Relaxed surfaces of SbBi2Te4 (R-3m)

Miller indices refer to the conventional cell with roughly a = 4.5 Å, c = 39.6 Å. A slab's termination, or an adsorbate's site, needn't be the most stable one. Unless it was free, the lattice is the bulk crystal's, which may come from another functional.

A (0001) slab (2 Bi, 1 Sb and 4 Te atoms), relaxed in r2SCAN+rVV10:
7
Lattice="4.5484 0 0 -2.2742 3.9391 0 0 0 24.9708" pbc="T T F"
Te 0 0 7.208
Bi 0 2.626 8.771
Te 2.274 1.313 10.803
Sb 0 0 12.485
Te 0 2.626 14.168
Bi 2.274 1.313 16.199
Te 0 0 17.763
